Relaxed structures from a DFT study of interstitial O near the interface of amorphous HfO2 on amorphous InGaZn4O7

They can include metastable forms and reference structures, such as a clean host or a free molecule. Learned potentials proposed many of the starting structures, and made any amorphous part.

A periodic cell (Ga22Hf80In22O315Zn88, charge -2), relaxed in HSE06:
527
Lattice="11 11 0 -11 11 0 0 0 26.5684" pbc="T T T"
O -6.605 8.587 0.122
O 4.393 8.589 0.097
O -0.04 7.102 0.538
O -0.069 18.101 0.548
O 2.939 6.473 0.629
O 2.941 17.459 0.654
In 1.487 2.505 0.822
In 1.469 13.509 0.835
O -4.231 8.94 0.92
O 6.76 8.944 0.911
O -1.282 9.476 0.895
O -1.293 20.485 0.882
Zn 0.149 10.78 1.036
Zn 0.152 21.776 1.04
Zn -3.654 7.076 1.101
Zn -3.663 18.083 1.081
O -4.84 5.526 1.325
O -4.834 16.526 1.302
O 1.287 4.462 1.425
Zn -8.141 8.353 1.429
Zn 2.86 8.355 1.407
O 1.865 9.955 1.437
Zn -5.078 12.755 1.408
Zn 5.895 12.765 1.411
O -9.142 9.949 1.473
O -5.833 10.946 1.514
O 5.155 10.953 1.489
O 1.275 15.466 1.459
In -3.015 10.474 1.579
In 7.968 10.486 1.558
Zn 4.422 6.034 1.941
O -0.13 1.576 2.002
O -0.13 12.572 2.018
Zn 4.416 17.024 1.976
Zn -7.675 11.043 2.147
Zn 3.315 11.059 2.132
Zn -0.835 7.897 2.173
Zn -0.841 18.91 2.178
O -3.165 12.397 2.289
O 7.822 12.412 2.263
O -8.361 12.848 2.435
Zn -5.467 9.122 2.506
Zn 5.511 9.137 2.489
O 2.625 12.862 2.459
O -5.562 14.177 2.593
O 5.406 14.188 2.601
Ga -1.699 2.343 2.746
O -2.118 4.102 2.684
Zn -4.096 4.345 2.71
O -2.101 15.098 2.686
Zn -4.082 15.355 2.69
O -2.571 7.222 2.779
Ga -1.693 13.337 2.768
O -2.578 18.217 2.772
O -6.787 7.797 2.883
O 4.203 7.797 2.866
Zn 1.491 5.162 3.167
Zn 1.475 16.163 3.201
O 3.477 5.379 3.547
O 0.119 6.489 3.642
O -3.961 9.934 3.58
O 7.028 9.942 3.568
O 3.456 16.402 3.609
Zn 0.991 1.811 3.688
Zn 0.987 12.836 3.708
In -7.25 14.188 3.701
In 3.736 14.193 3.734
O 0.11 17.492 3.669
O -0.745 9.159 3.926
O -0.764 20.154 3.93
O -7.034 10.569 4.013
O 3.972 10.59 3.996
In -1.972 5.691 4.117
In -1.962 16.683 4.119
O 1.726 3.495 4.375
Zn 8.184 8.636 4.39
Zn -5.235 11.19 4.414
Zn 5.767 11.199 4.423
O 1.724 14.519 4.427
O -1.06 1.859 4.483
Zn -2.777 8.681 4.453
O -1.036 12.863 4.507
O -3.923 4.865 4.631
Ga 3.574 7 4.599
O 2.179 8.372 4.582
O -3.909 15.863 4.614
Ga 3.598 18.027 4.619
O 2.169 19.343 4.592
Zn 10.1 10.93 4.726
Ga 0.405 7.934 4.758
Zn -0.856 10.927 4.755
Ga 0.385 18.94 4.787
O -5.987 13.051 5.029
O -9.742 11.286 5.078
O 1.275 11.315 5.1
O 5.004 13.064 5.057
Ga -8.277 10.019 5.175
Ga 2.735 10.041 5.167
Zn -4.619 14.332 5.476
Zn 6.352 14.357 5.514
O -2.728 7.182 5.665
O -5.966 7.38 5.713
O 5.031 7.378 5.682
O -2.736 18.186 5.66
Zn 1.005 4.65 5.823
O -0.985 4.941 5.841
Zn 1.035 15.689 5.898
O -0.974 15.954 5.86
O 2.359 6.05 6.038
Zn -1.46 3.038 6.081
Zn -4.491 6.139 6.089
O -2.101 10.378 6.129
O 8.87 10.437 6.132
Zn -1.44 14.05 6.102
Zn -4.498 17.131 6.062
O 2.371 17.088 6.229
O -5.002 10.827 6.406
O 5.983 10.833 6.413
Ga 1.183 1.329 6.631
O 0.091 7.922 6.568
Ga 1.182 12.369 6.647
O 0.065 18.935 6.592
O -3.231 13.398 6.715
Zn -5.696 8.947 6.844
Zn 5.297 8.949 6.803
Zn -6.32 12.313 6.774
Zn 4.666 12.319 6.8
O 7.751 13.413 6.756
O -5.663 15.474 6.839
O 0.449 2.972 6.874
O -7.735 9.487 6.896
O 3.282 9.546 6.891
Ga -3.317 11.489 6.941
O 0.468 14.017 6.922
O 5.335 15.498 6.899
Ga 7.65 11.504 6.983
Zn 3.666 5.297 7.312
In -1.564 6.58 7.323
In -1.568 17.564 7.323
Zn -0.78 9.571 7.424
O -8.148 12.108 7.373
O 2.838 12.16 7.418
Zn -0.853 20.572 7.359
Zn 1.925 7.705 7.484
Zn 3.7 16.331 7.479
Zn 2.003 18.689 7.556
O 0.105 0.292 7.703
O 0.06 11.358 7.695
O -3.411 5.557 7.98
O -3.428 16.573 7.972
O -4.732 8.358 8.446
In -4.485 14.714 8.438
O 3.367 6.85 8.519
O 6.167 8.353 8.498
Ga -8.329 10.471 8.493
Ga 2.652 10.516 8.502
O -5.765 13.027 8.515
O 5.224 13.051 8.529
In 6.557 14.696 8.453
Zn 0.611 3.887 8.661
O -0.362 5.555 8.694
Zn 0.624 14.901 8.724
O -0.34 16.585 8.721
O -1.689 19.411 8.737
O 2.573 4.14 8.808
O -1.607 8.382 8.758
O 1.405 9.177 8.803
O -3.3 11.269 8.753
O 7.645 11.253 8.793
O 3.495 17.901 8.772
O 2.585 15.171 8.942
O 1.453 20.114 8.866
Zn -7.681 13.386 9.2
Zn 3.301 13.378 9.257
Ga 0.252 0.945 9.428
Zn 4.407 8.317 9.446
Ga 0.234 11.95 9.438
In -4.274 6.525 9.613
O -6.812 10.277 9.639
O 4.165 10.286 9.645
Zn -5.232 11.512 9.597
In -4.272 17.51 9.633
Zn -6.438 8.341 9.71
Zn 5.715 11.558 9.65
O -0.311 2.612 9.792
In -3.247 9.363 9.832
O -8.945 11.824 9.804
O -0.358 13.612 9.81
In 7.661 9.364 9.903
O 2.027 11.823 9.853
O -5.695 15.969 9.988
O 5.351 15.958 10.067
In -0.14 19.95 10.234
In 3.2 5.604 10.265
Ga -0.719 5.965 10.427
In 0.02 8.982 10.388
O -0.872 10.893 10.389
O 10.107 10.918 10.362
Zn -2.75 12.432 10.415
O 7.357 14.143 10.417
O -3.661 14.191 10.401
In 3.291 16.585 10.434
Zn 8.232 12.359 10.475
Ga -0.701 16.941 10.465
O -2.565 6.132 10.845
O -2.532 17.105 10.856
O 0.599 7.104 10.968
O -4.744 8.08 10.958
O -6.955 13.19 11.05
O 0.547 18.166 11.005
O 3.775 7.489 11.076
O 6.458 7.962 11.084
O -4.043 11.037 11.102
O 4.084 13.103 11.072
O 6.865 11.014 11.153
Zn 5.562 14.385 11.379
Zn -5.463 14.463 11.371
O -1.98 8.885 11.505
O -1.964 19.915 11.52
Zn -2.56 4.303 11.626
O -7.264 7.388 11.555
In 3.382 10.934 11.619
In -7.673 11.114 11.559
Zn -2.541 15.296 11.644
Zn -0.228 2.665 11.748
O -0.56 4.595 11.683
O -0.498 15.581 11.712
Zn -0.22 13.643 11.773
O 2.404 4.799 12.04
O 1.616 9.807 11.967
O -9.407 9.978 11.979
Zn 2.015 19.108 12.085
Zn 2.186 7.905 12.219
Zn -1.602 10.682 12.23
O 2.454 15.725 12.161
Zn 9.536 10.665 12.259
O 9.109 12.624 12.297
O -1.928 12.675 12.287
Zn 2.75 2.857 12.392
Zn 2.778 13.691 12.418
Zn -2.785 7.425 12.484
Ga 5.08 7.874 12.48
Zn -2.818 18.444 12.494
Ga -5.846 8.07 12.598
O -6.268 9.882 12.614
O 4.74 9.684 12.765
Zn -4.599 10.875 12.946
O 1.049 1.965 12.97
Zn 0.604 5.476 13.011
Zn 6.395 10.754 13.021
O 1.05 12.875 12.969
Zn 0.601 16.5 13.073
O 5.175 14.997 13.213
O -5.813 15.068 13.203
O -4.519 7.024 13.409
O -2.801 4.116 13.55
O 3.802 11.942 13.489
O -7.308 12.067 13.488
O 6.468 7.129 13.557
O 3.697 7.162 13.567
O -2.808 15.166 13.563
O 1.189 7.177 13.729
Zn 1.047 10.864 13.709
Zn -9.901 10.957 13.727
O 1.453 18.19 13.687
Zn 3.528 5.235 13.77
O 6.601 12.617 13.84
O -4.457 12.676 13.813
Zn 3.516 15.972 13.816
O -1.461 17.688 13.827
O -1.607 6.709 13.888
O -0.833 10.052 13.878
Ga -2.735 13.342 13.869
Ga 8.316 13.293 13.879
O -0.742 21.03 13.918
Zn -4.483 5.104 13.973
Zn -4.496 16.188 14.004
Zn -0.379 8.162 14.285
O -3.853 9.613 14.261
Zn -0.276 19.138 14.288
O 2.956 3.361 14.384
O 7.223 9.641 14.405
O 2.965 14.148 14.437
O -0.065 4.328 14.619
O -6.5 8.176 14.594
Zn -6.912 10.366 14.593
O -0.039 15.315 14.631
Hf 4.861 13.219 14.715
Hf -6.196 13.338 14.685
Zn 4.123 10.269 14.758
O -8.76 9.777 14.909
O 2.209 9.787 14.918
Hf 1.157 2.776 14.997
Hf 1.118 13.698 15
O -1.7 12.576 15.173
O 9.388 12.597 15.198
Hf -1.723 5.301 15.318
Hf 2.558 7.731 15.316
Hf -1.695 16.319 15.344
Hf -2.292 10.381 15.364
Hf 8.841 10.37 15.433
Hf 2.585 18.744 15.365
Hf -4.5 7.859 15.494
O 3.064 16.771 15.507
O -3.752 5.911 15.619
Hf 6.621 7.922 15.622
O 4.57 8.47 15.628
O -9.958 11.917 15.588
O 0.938 11.873 15.598
O -3.671 16.954 15.647
O 2.884 5.802 15.731
O -6.235 11.753 16.012
O 0.568 8.039 16.09
O -2.572 8.385 16.093
O 4.87 11.715 16.075
O -5.914 14.83 16.079
O 5.08 14.794 16.064
O 0.659 18.932 16.079
O -2.365 19.359 16.101
O -2.808 3.802 16.23
O -2.782 14.812 16.235
O -3.486 11.52 16.538
O -0.831 10.059 16.64
O 7.652 11.524 16.601
O -0.658 21.043 16.682
O 1.841 3.315 16.839
O 1.819 14.316 16.82
O -5.179 9.135 16.941
Hf -9.616 10.313 16.861
Hf 1.258 10.25 16.866
O -5.612 6.592 17.009
O -1.202 6.054 17.12
O 5.451 6.504 17.082
O -8.073 8.745 17.151
Hf -2.259 13.113 17.214
Hf 8.788 13.148 17.237
Hf 3.371 15.63 17.187
O -1.145 17.035 17.151
Hf 3.359 4.684 17.284
O 2.683 8.723 17.309
O 6.295 9.119 17.304
Hf -4.398 4.729 17.379
Hf -0.954 8.064 17.414
Hf -4.409 15.758 17.376
Hf -0.791 19.032 17.488
Hf -5.165 11.093 17.648
Hf 5.962 11.096 17.717
Hf 4.494 8.066 17.945
O -0.721 3.549 18.072
O -9.008 11.722 18.088
O 1.895 11.683 18.081
O -0.749 14.528 18.07
Hf -6.52 7.932 18.175
O -0.825 1.063 18.331
O -0.873 12.062 18.314
O -3.738 13.864 18.334
O 7.272 13.872 18.343
O 2.996 17.234 18.377
Hf 0.934 2.312 18.515
O 3.033 6.252 18.534
Hf 0.892 13.294 18.519
O 4.898 15.271 18.523
O -6.065 15.254 18.57
O 0.498 20.345 18.616
O 0.211 9.403 18.651
O -3.317 5.819 18.764
O 4.614 9.974 18.838
O -3.301 16.873 18.776
O -2.306 8.645 18.901
O -2.134 19.668 18.947
O -6.264 9.878 18.956
O -3.528 11.259 19.001
O 7.512 11.294 19.086
O 2.341 3.802 19.228
Hf -1.423 5.133 19.2
O -5.905 12.482 19.215
O 5.134 12.512 19.247
O 2.335 14.799 19.206
Hf -1.431 16.117 19.198
O 0.303 17.829 19.332
O 0.291 6.833 19.354
Hf -1.659 10.584 19.546
Hf 9.367 10.627 19.588
O -5.38 7.419 19.843
O 5.572 7.521 19.766
Hf 1.843 5.68 20.148
Hf -6.796 14.222 20.119
Hf 4.199 14.213 20.101
Hf 1.847 16.661 20.111
Hf 7.634 7.66 20.192
Hf -3.347 7.658 20.29
Hf 1.025 8.759 20.349
Hf -3.789 12.97 20.29
O -2.333 3.632 20.395
Hf 7.214 12.997 20.364
O -2.356 14.634 20.388
Hf 1.092 19.766 20.392
O 0.662 1.985 20.519
Hf 4.334 10.947 20.521
O 0.623 12.994 20.523
O -8.586 10.305 20.596
O 2.375 10.287 20.57
Hf -6.629 10.958 20.559
O -0.055 4.654 20.74
O -0.06 15.669 20.739
O 2.74 18.551 20.685
O -2.027 12.108 20.83
O -2.018 6.386 20.949
O 2.612 7.551 20.889
O 9.002 12.129 20.883
O -2.03 17.412 20.936
O -0.142 10.326 21.046
O -0.119 21.321 21.044
O -5.088 14.372 21.134
O 5.895 14.428 21.126
O 3.571 4.962 21.246
O -7.644 12.646 21.201
O 3.325 12.637 21.165
O 3.56 15.965 21.214
O -2.647 9.495 21.286
O 8.338 9.521 21.283
O -4.828 11.499 21.428
O 6.137 11.5 21.428
Hf -0.945 2.742 21.551
Hf 4.698 7.336 21.608
Hf -1.006 13.72 21.571
Hf -6.308 7.372 21.685
O 4.712 9.411 21.838
Hf 1.569 11.701 21.833
O -6.273 9.429 21.895
Hf -9.4 11.715 21.858
O -0.044 7.952 22.043
O 6.712 7.949 22.1
O -0.043 18.96 22.069
O -4.284 7.963 22.164
O 1.395 16.909 22.329
O 1.371 5.838 22.376
Hf -0.792 5.886 22.498
Hf -0.799 16.887 22.457
O 5.787 5.854 22.603
O -5.258 5.879 22.66
Hf -4.38 10.016 22.697
Hf 6.603 9.994 22.654
O -3.123 13.513 22.691
O 7.795 13.502 22.673
Hf -1.123 20.841 22.834
O -0.155 1.119 22.95
O 1.696 3.157 22.925
Hf -1.087 9.833 22.85
O -0.167 12.139 22.944
O -9.379 9.695 23.013
O 1.545 9.729 23.005
O 1.733 14.215 22.952
Hf -4.453 15.039 22.978
Hf 6.526 15.059 22.995
O -0.721 3.917 23.201
Hf 2.915 4.587 23.162
O -0.694 14.924 23.196
Hf 2.936 15.646 23.15
O 3.631 7.25 23.361
Hf 1.614 7.685 23.353
O -2.716 16.456 23.448
O 3.57 18.27 23.379
O -2.733 5.463 23.46
Hf 1.536 18.682 23.459
O -2.703 10.848 23.564
O 8.268 10.847 23.556
O -6.381 14.448 23.632
O 4.611 14.47 23.642
O -2.133 8.219 23.765
O -8.604 11.941 23.787
O 2.36 11.96 23.78
O -2.157 19.231 23.758
Hf -3.897 18.058 24.049
Hf -3.887 7.066 24.101
O -5.263 11.583 24.24
O 5.712 11.594 24.241
Hf 0.508 2.433 24.491
O 0.007 6.729 24.46
O -4.914 8.883 24.499
O 6.072 8.878 24.464
Hf 0.532 13.451 24.484
O -0.039 17.706 24.486
Hf -3.23 12.475 24.647
Hf 7.733 12.471 24.627
O -0.232 20.657 24.739
O -0.254 9.698 24.781
Hf 4.051 12.854 24.85
Zn -1.879 4.103 24.9
O 2.493 5.629 24.857
Hf -6.926 12.842 24.852
Zn -1.864 15.116 24.882
O 2.451 16.659 24.862
Hf -9.161 10.402 25
Hf 1.819 10.405 24.996
O -3.825 14.538 24.975
O 7.168 14.548 24.982
O -1.478 2.071 25.105
O -1.455 13.081 25.117
O 5.61 6.09 25.226
O 2.159 8.385 25.202
O -5.399 6.104 25.263
O 2.141 19.386 25.284
Hf 3.915 7.129 25.441
O 2.386 2.887 25.548
Hf -7.1 7.131 25.473
Hf -1.124 8.077 25.626
O 2.386 13.897 25.577
Hf -1.159 19.079 25.629
O -0.022 4.095 25.715
O 3.655 10.998 25.746
O -0.018 15.094 25.733
O -7.331 10.992 25.764
O -2.799 7 25.909
O -2.823 17.996 25.886
O 0.818 0.866 26.041
Hf 5.553 10.158 26.032
O 0.822 11.879 26.05
Hf -5.433 10.155 26.064
Zn -5.101 15.377 26.25
O -3.716 11.363 26.32
O 7.275 11.352 26.297
Zn 5.891 15.379 26.269
Hf 1.092 5.635 26.362
O -5.914 13.585 26.385
O 5.08 13.59 26.382
Hf 1.075 16.633 26.392
